Relaxed structures from a DFT study of Cl at the coincidence interface of Cu(111) with two sheets of graphene

They can include metastable forms and reference structures, such as a clean host or a free molecule. Learned potentials proposed many of the starting structures, and made any amorphous part.

A slab (C52ClCu84), relaxed in r2SCAN+rVV10 with the first 38 atoms held:
137
Lattice="7.5521 4.3602 0 -7.5521 4.3602 0 0 0 31.86" pbc="T T F"
C -0.976 0.972 9.832
C 1.734 1.643 9.83
C 3.09 1.979 9.83
C -0.589 2.314 9.825
C 0.766 2.649 9.824
C -2.912 2.985 9.829
C -1.557 3.321 9.824
C 3.477 3.32 9.829
C -5.236 3.655 9.83
C 4.833 3.656 9.832
C -3.881 3.991 9.83
C 1.154 3.991 9.818
C 2.509 4.326 9.824
C -6.204 4.662 9.83
C -1.17 4.662 9.818
C 0.186 4.997 9.815
C 5.22 4.997 9.832
C -3.493 5.333 9.83
C -2.138 5.668 9.824
C 2.897 5.668 9.825
C 4.252 6.003 9.832
C 0.573 6.339 9.818
C 1.929 6.674 9.824
C -1.75 7.01 9.825
C -0.395 7.345 9.824
C -0.008 8.686 9.829
Cu -1.072 1.363 13.087
Cu 1.446 1.365 13.088
Cu -4.851 3.544 13.088
Cu -2.331 3.541 13.09
Cu 0.188 3.544 13.093
Cu 2.705 3.545 13.09
Cu 5.219 3.543 13.087
Cu -3.59 5.722 13.088
Cu -1.074 5.722 13.093
Cu 1.443 5.726 13.093
Cu 3.962 5.725 13.087
Cu 0.183 7.905 13.09
C 0.28 1.286 6.47
C 1.636 1.621 6.47
C -2.044 1.957 6.47
C -0.688 2.292 6.469
C -4.367 2.627 6.47
C -3.012 2.963 6.47
C 2.023 2.963 6.469
C 3.378 3.298 6.47
C -5.336 3.634 6.47
C -0.301 3.634 6.468
C 1.055 3.969 6.468
C 6.09 3.969 6.47
C -2.625 4.304 6.469
C 7.445 4.304 6.47
C -1.269 4.64 6.468
C 3.766 4.64 6.47
C -4.948 4.975 6.47
C 5.121 4.975 6.47
C -3.593 5.311 6.47
C 1.442 5.31 6.468
C 2.797 5.646 6.469
C -0.882 5.981 6.468
C 0.474 6.317 6.468
C -3.205 6.652 6.47
C -1.85 6.988 6.469
C 0.861 7.658 6.469
Cu 0.185 0.638 15.125
Cu -3.592 2.816 15.126
Cu -1.075 2.816 15.126
Cu 1.444 2.817 15.126
Cu 3.961 2.816 15.125
Cu -4.851 4.998 15.126
Cu -2.332 4.997 15.128
Cu 0.185 4.997 15.129
Cu 2.703 4.997 15.126
Cu 5.219 4.997 15.123
Cu -1.074 7.178 15.126
Cu 1.444 7.178 15.126
Cu -2.328 2.093 17.177
Cu 0.19 2.094 17.177
Cu 2.707 2.094 17.177
Cu -6.105 4.274 17.177
Cu -3.587 4.273 17.176
Cu -1.068 4.273 17.178
Cu 1.449 4.273 17.176
Cu 3.966 4.273 17.176
Cu 6.483 4.275 17.175
Cu -2.328 6.455 17.177
Cu 0.19 6.454 17.177
Cu 2.706 6.453 17.177
Cu -1.068 1.366 19.234
Cu 1.449 1.366 19.232
Cu -4.847 3.546 19.233
Cu -2.329 3.546 19.233
Cu 0.191 3.545 19.234
Cu 2.707 3.549 19.234
Cu 5.224 3.549 19.234
Cu -3.587 5.726 19.233
Cu -1.071 5.726 19.233
Cu 1.445 5.726 19.235
Cu 3.965 5.728 19.231
Cu 0.187 7.905 19.234
Cu 0.195 0.636 21.29
Cu -3.588 2.823 21.293
Cu -1.07 2.819 21.289
Cu 1.454 2.816 21.29
Cu 3.965 2.821 21.288
Cu -4.844 4.998 21.293
Cu -2.333 4.997 21.294
Cu 0.181 4.995 21.292
Cu 2.706 5.007 21.29
Cu 5.223 5.008 21.29
Cu -1.078 7.176 21.291
Cu 1.445 7.179 21.289
Cu 0.196 2.093 23.325
Cu 1.451 4.275 23.321
Cu 3.968 4.28 23.325
Cu 6.485 4.277 23.321
Cu 0.187 6.453 23.325
Cu -2.326 2.11 23.356
Cu 2.722 2.087 23.356
Cu -6.089 4.268 23.356
Cu -3.585 4.275 23.37
Cu -1.08 4.269 23.356
Cu -2.338 6.448 23.356
Cu 2.709 6.47 23.356
Cu -1.059 1.357 25.364
Cu 1.423 1.384 25.357
Cu -4.881 3.527 25.433
Cu -2.288 3.528 25.431
Cu 0.205 3.547 25.365
Cu 2.703 3.562 25.364
Cu 5.232 3.561 25.364
Cu -1.04 5.745 25.359
Cu 1.441 5.718 25.365
Cu 3.967 5.697 25.357
Cu -3.583 5.772 25.431
Cu 0.178 7.907 25.365
Cl -3.589 4.277 27.259

A slab (C52ClCu83), relaxed in r2SCAN+rVV10 with the first 38 atoms held:
136
Lattice="7.5521 4.3602 0 -7.5521 4.3602 0 0 0 31.86" pbc="T T F"
C -0.976 0.972 9.832
C 1.734 1.643 9.83
C 3.09 1.979 9.83
C -0.589 2.314 9.825
C 0.766 2.649 9.824
C -2.912 2.985 9.829
C -1.557 3.321 9.824
C 3.477 3.32 9.829
C -5.236 3.655 9.83
C 4.833 3.656 9.832
C -3.881 3.991 9.83
C 1.154 3.991 9.818
C 2.509 4.326 9.824
C -6.204 4.662 9.83
C -1.17 4.662 9.818
C 0.186 4.997 9.815
C 5.22 4.997 9.832
C -3.493 5.333 9.83
C -2.138 5.668 9.824
C 2.897 5.668 9.825
C 4.252 6.003 9.832
C 0.573 6.339 9.818
C 1.929 6.674 9.824
C -1.75 7.01 9.825
C -0.395 7.345 9.824
C -0.008 8.686 9.829
Cu -1.072 1.363 13.087
Cu 1.446 1.365 13.088
Cu -4.851 3.544 13.088
Cu -2.331 3.541 13.09
Cu 0.188 3.544 13.093
Cu 2.705 3.545 13.09
Cu 5.219 3.543 13.087
Cu -3.59 5.722 13.088
Cu -1.074 5.722 13.093
Cu 1.443 5.726 13.093
Cu 3.962 5.725 13.087
Cu 0.183 7.905 13.09
C 0.389 1.311 6.468
C 1.744 1.646 6.468
C -1.935 1.982 6.468
C -0.58 2.317 6.467
C -4.259 2.652 6.468
C -2.904 2.988 6.468
C 2.131 2.988 6.467
C 3.487 3.323 6.468
C -5.227 3.659 6.468
C -0.192 3.659 6.466
C 1.163 3.994 6.466
C 6.198 3.994 6.468
C -2.516 4.329 6.467
C -1.161 4.665 6.466
C 3.874 4.665 6.468
C -4.84 5 6.468
C 5.23 5 6.468
C -3.484 5.336 6.468
C 1.55 5.335 6.466
C 2.906 5.671 6.467
C -0.773 6.006 6.466
C 0.582 6.342 6.466
C -3.097 6.677 6.468
C -1.742 7.013 6.467
C 0.969 7.683 6.467
C 0.001 8.69 6.468
Cu 0.185 0.637 15.125
Cu -3.593 2.815 15.125
Cu -1.074 2.814 15.126
Cu 1.445 2.817 15.127
Cu 3.962 2.817 15.124
Cu -4.849 4.997 15.124
Cu -2.334 4.996 15.127
Cu 0.185 4.996 15.127
Cu 2.703 4.997 15.126
Cu 5.219 4.997 15.127
Cu -1.075 7.176 15.126
Cu 1.443 7.177 15.126
Cu -2.328 2.094 17.178
Cu 0.19 2.092 17.177
Cu 2.708 2.092 17.174
Cu -6.102 4.273 17.175
Cu -3.588 4.271 17.177
Cu -1.069 4.272 17.175
Cu 1.449 4.274 17.177
Cu 3.964 4.271 17.179
Cu 6.484 4.272 17.175
Cu -2.327 6.453 17.178
Cu 0.189 6.452 17.176
Cu 2.706 6.453 17.18
Cu -1.07 1.365 19.232
Cu 1.449 1.366 19.231
Cu -4.845 3.547 19.236
Cu -2.328 3.549 19.237
Cu 0.188 3.545 19.23
Cu 2.703 3.543 19.238
Cu 5.225 3.546 19.233
Cu -3.588 5.726 19.23
Cu -1.068 5.724 19.232
Cu 1.448 5.723 19.236
Cu 3.965 5.725 19.234
Cu 0.191 7.905 19.228
Cu 0.189 0.635 21.284
Cu -3.583 2.817 21.289
Cu -1.071 2.815 21.285
Cu 1.437 2.813 21.299
Cu 3.968 2.823 21.285
Cu -4.842 5.002 21.29
Cu -2.328 5.013 21.297
Cu 0.188 4.995 21.291
Cu 2.711 4.998 21.29
Cu 5.225 5 21.294
Cu -1.066 7.183 21.285
Cu 1.454 7.176 21.287
Cu 2.718 2.1 23.325
Cu -6.102 4.272 23.321
Cu -3.58 4.259 23.329
Cu -1.068 4.263 23.325
Cu 1.465 4.278 23.33
Cu 0.193 6.454 23.321
Cu -2.34 2.081 23.363
Cu 0.168 2.078 23.362
Cu 3.972 4.293 23.365
Cu 6.472 4.28 23.353
Cu 2.736 6.439 23.364
Cu -2.324 6.482 23.363
Cu 2.687 3.523 25.344
Cu -4.846 3.559 25.335
Cu -2.318 3.574 25.342
Cu 1.439 5.72 25.337
Cu 0.224 7.887 25.341
Cu -1.038 1.399 25.418
Cu 1.463 1.362 25.367
Cu 5.212 3.505 25.419
Cu 0.203 3.557 25.364
Cu -3.589 5.71 25.364
Cu -1.056 5.716 25.368
Cl 5.13 5.057 27.061

A slab (C52ClCu84), relaxed in r2SCAN+rVV10 with the first 38 atoms held:
137
Lattice="7.5521 4.3602 0 -7.5521 4.3602 0 0 0 31.86" pbc="T T F"
C -0.976 0.972 9.832
C 1.734 1.643 9.83
C 3.09 1.979 9.83
C -0.589 2.314 9.825
C 0.766 2.649 9.824
C -2.912 2.985 9.829
C -1.557 3.321 9.824
C 3.477 3.32 9.829
C -5.236 3.655 9.83
C 4.833 3.656 9.832
C -3.881 3.991 9.83
C 1.154 3.991 9.818
C 2.509 4.326 9.824
C -6.204 4.662 9.83
C -1.17 4.662 9.818
C 0.186 4.997 9.815
C 5.22 4.997 9.832
C -3.493 5.333 9.83
C -2.138 5.668 9.824
C 2.897 5.668 9.825
C 4.252 6.003 9.832
C 0.573 6.339 9.818
C 1.929 6.674 9.824
C -1.75 7.01 9.825
C -0.395 7.345 9.824
C -0.008 8.686 9.829
Cu -1.072 1.363 13.087
Cu 1.446 1.365 13.088
Cu -4.851 3.544 13.088
Cu -2.331 3.541 13.09
Cu 0.188 3.544 13.093
Cu 2.705 3.545 13.09
Cu 5.219 3.543 13.087
Cu -3.59 5.722 13.088
Cu -1.074 5.722 13.093
Cu 1.443 5.726 13.093
Cu 3.962 5.725 13.087
Cu 0.183 7.905 13.09
Cl -7.485 4.322 3.62
C 0.42 1.273 6.5
C 1.774 1.607 6.487
C -1.904 1.942 6.478
C -0.548 2.278 6.486
C -4.229 2.614 6.473
C -2.872 2.948 6.467
C 2.162 2.949 6.473
C 3.518 3.284 6.471
C -5.197 3.619 6.486
C -0.162 3.619 6.471
C 1.194 3.955 6.469
C 6.228 3.955 6.5
C -2.485 4.291 6.464
C -1.129 4.627 6.465
C 3.906 4.626 6.473
C -4.81 4.961 6.479
C 5.262 4.96 6.487
C -3.455 5.296 6.467
C 1.581 5.297 6.471
C 2.937 5.632 6.47
C -0.742 5.969 6.476
C 0.614 6.304 6.484
C -3.066 6.639 6.472
C -1.71 6.975 6.484
C 1.001 7.644 6.5
C 0.032 8.651 6.497
Cu 0.185 0.638 15.124
Cu -3.592 2.817 15.124
Cu -1.074 2.816 15.125
Cu 1.445 2.817 15.126
Cu 3.961 2.816 15.124
Cu -4.85 4.997 15.124
Cu -2.333 4.996 15.126
Cu 0.185 4.997 15.128
Cu 2.703 4.997 15.125
Cu 5.22 4.997 15.123
Cu -1.074 7.177 15.125
Cu 1.443 7.178 15.126
Cu -2.328 2.093 17.174
Cu 0.19 2.093 17.175
Cu 2.708 2.093 17.175
Cu -6.104 4.274 17.175
Cu -3.587 4.273 17.175
Cu -1.069 4.273 17.176
Cu 1.449 4.273 17.176
Cu 3.966 4.273 17.174
Cu 6.483 4.274 17.175
Cu -2.328 6.453 17.175
Cu 0.189 6.454 17.176
Cu 2.707 6.453 17.175
Cu -1.07 1.366 19.232
Cu 1.448 1.366 19.232
Cu -4.846 3.546 19.232
Cu -2.329 3.546 19.232
Cu 0.189 3.546 19.232
Cu 2.707 3.546 19.232
Cu 5.224 3.546 19.232
Cu -3.587 5.726 19.232
Cu -1.07 5.726 19.232
Cu 1.448 5.726 19.232
Cu 3.965 5.726 19.232
Cu 0.189 7.906 19.232
Cu 0.189 0.639 21.289
Cu -3.587 2.819 21.289
Cu -1.07 2.819 21.289
Cu 1.447 2.819 21.289
Cu 3.965 2.819 21.289
Cu -4.846 4.999 21.289
Cu -2.329 4.999 21.289
Cu 0.189 4.999 21.289
Cu 2.706 4.999 21.289
Cu 5.223 4.999 21.289
Cu -1.07 7.179 21.289
Cu 1.447 7.179 21.289
Cu -2.324 2.095 23.34
Cu 0.194 2.095 23.341
Cu 2.711 2.095 23.341
Cu -6.1 4.276 23.341
Cu -3.583 4.275 23.341
Cu -1.065 4.275 23.341
Cu 1.452 4.275 23.341
Cu 3.97 4.275 23.34
Cu 6.487 4.276 23.34
Cu -2.324 6.456 23.341
Cu 0.194 6.456 23.341
Cu 2.711 6.455 23.341
Cu -1.066 1.368 25.379
Cu 1.451 1.368 25.379
Cu -4.842 3.548 25.379
Cu -2.325 3.548 25.379
Cu 0.193 3.548 25.379
Cu 2.71 3.548 25.379
Cu 5.227 3.548 25.379
Cu -3.583 5.728 25.379
Cu -1.066 5.728 25.379
Cu 1.451 5.728 25.379
Cu 3.969 5.728 25.379
Cu 0.193 7.908 25.379

A slab (C52Cu84), relaxed in r2SCAN+rVV10 with the first 38 atoms held:
136
Lattice="7.5521 4.3602 0 -7.5521 4.3602 0 0 0 31.86" pbc="T T F"
C -0.976 0.972 9.832
C 1.734 1.643 9.83
C 3.09 1.979 9.83
C -0.589 2.314 9.825
C 0.766 2.649 9.824
C -2.912 2.985 9.829
C -1.557 3.321 9.824
C 3.477 3.32 9.829
C -5.236 3.655 9.83
C 4.833 3.656 9.832
C -3.881 3.991 9.83
C 1.154 3.991 9.818
C 2.509 4.326 9.824
C -6.204 4.662 9.83
C -1.17 4.662 9.818
C 0.186 4.997 9.815
C 5.22 4.997 9.832
C -3.493 5.333 9.83
C -2.138 5.668 9.824
C 2.897 5.668 9.825
C 4.252 6.003 9.832
C 0.573 6.339 9.818
C 1.929 6.674 9.824
C -1.75 7.01 9.825
C -0.395 7.345 9.824
C -0.008 8.686 9.829
Cu -1.072 1.363 13.087
Cu 1.446 1.365 13.088
Cu -4.851 3.544 13.088
Cu -2.331 3.541 13.09
Cu 0.188 3.544 13.093
Cu 2.705 3.545 13.09
Cu 5.219 3.543 13.087
Cu -3.59 5.722 13.088
Cu -1.074 5.722 13.093
Cu 1.443 5.726 13.093
Cu 3.962 5.725 13.087
Cu 0.183 7.905 13.09
C 0.321 1.351 6.463
C 1.677 1.686 6.463
C -2.003 2.021 6.463
C -0.647 2.357 6.463
C -4.326 2.692 6.463
C -2.971 3.028 6.463
C 2.064 3.028 6.462
C 3.42 3.363 6.463
C -5.295 3.699 6.463
C -0.26 3.698 6.461
C 1.096 4.034 6.461
C 6.13 4.034 6.463
C -2.583 4.369 6.462
C 7.486 4.369 6.463
C -1.228 4.705 6.461
C 3.807 4.705 6.463
C -4.907 5.04 6.463
C 5.162 5.04 6.464
C -3.552 5.376 6.463
C 1.483 5.375 6.461
C 2.838 5.711 6.463
C -0.841 6.046 6.461
C 0.515 6.382 6.461
C -3.164 6.717 6.463
C -1.809 7.053 6.463
C 0.902 7.723 6.462
Cu 0.185 0.638 15.126
Cu -3.592 2.817 15.126
Cu -1.074 2.816 15.127
Cu 1.445 2.817 15.127
Cu 3.962 2.816 15.126
Cu -4.85 4.997 15.126
Cu -2.333 4.996 15.127
Cu 0.185 4.997 15.129
Cu 2.703 4.997 15.127
Cu 5.22 4.997 15.124
Cu -1.074 7.177 15.127
Cu 1.443 7.178 15.127
Cu -2.328 2.093 17.176
Cu 0.19 2.093 17.177
Cu 2.708 2.093 17.177
Cu -6.104 4.274 17.177
Cu -3.586 4.273 17.177
Cu -1.069 4.273 17.178
Cu 1.449 4.273 17.178
Cu 3.966 4.273 17.176
Cu 6.483 4.274 17.176
Cu -2.327 6.453 17.177
Cu 0.19 6.454 17.178
Cu 2.707 6.453 17.177
Cu -1.07 1.366 19.233
Cu 1.448 1.366 19.234
Cu -4.846 3.546 19.234
Cu -2.328 3.546 19.234
Cu 0.189 3.546 19.234
Cu 2.707 3.546 19.234
Cu 5.224 3.546 19.233
Cu -3.587 5.726 19.234
Cu -1.07 5.726 19.234
Cu 1.448 5.726 19.234
Cu 3.965 5.726 19.233
Cu 0.189 7.907 19.234
Cu 0.189 0.64 21.291
Cu -3.587 2.82 21.291
Cu -1.07 2.82 21.291
Cu 1.448 2.82 21.291
Cu 3.965 2.82 21.291
Cu -4.846 5 21.291
Cu -2.328 5 21.291
Cu 0.189 5 21.291
Cu 2.707 5 21.291
Cu 5.224 5 21.291
Cu -1.07 7.18 21.291
Cu 1.448 7.18 21.291
Cu -2.323 2.096 23.342
Cu 0.194 2.096 23.343
Cu 2.711 2.096 23.343
Cu -6.099 4.276 23.342
Cu -3.582 4.276 23.343
Cu -1.065 4.276 23.342
Cu 1.453 4.276 23.343
Cu 3.97 4.276 23.342
Cu 6.487 4.276 23.342
Cu -2.323 6.456 23.342
Cu 0.194 6.456 23.342
Cu 2.711 6.456 23.343
Cu -1.066 1.368 25.381
Cu 1.452 1.369 25.381
Cu -4.842 3.549 25.381
Cu -2.324 3.549 25.381
Cu 0.193 3.549 25.381
Cu 2.711 3.549 25.381
Cu 5.228 3.549 25.381
Cu -3.583 5.729 25.381
Cu -1.066 5.729 25.381
Cu 1.452 5.729 25.381
Cu 3.969 5.729 25.381
Cu 0.193 7.909 25.381
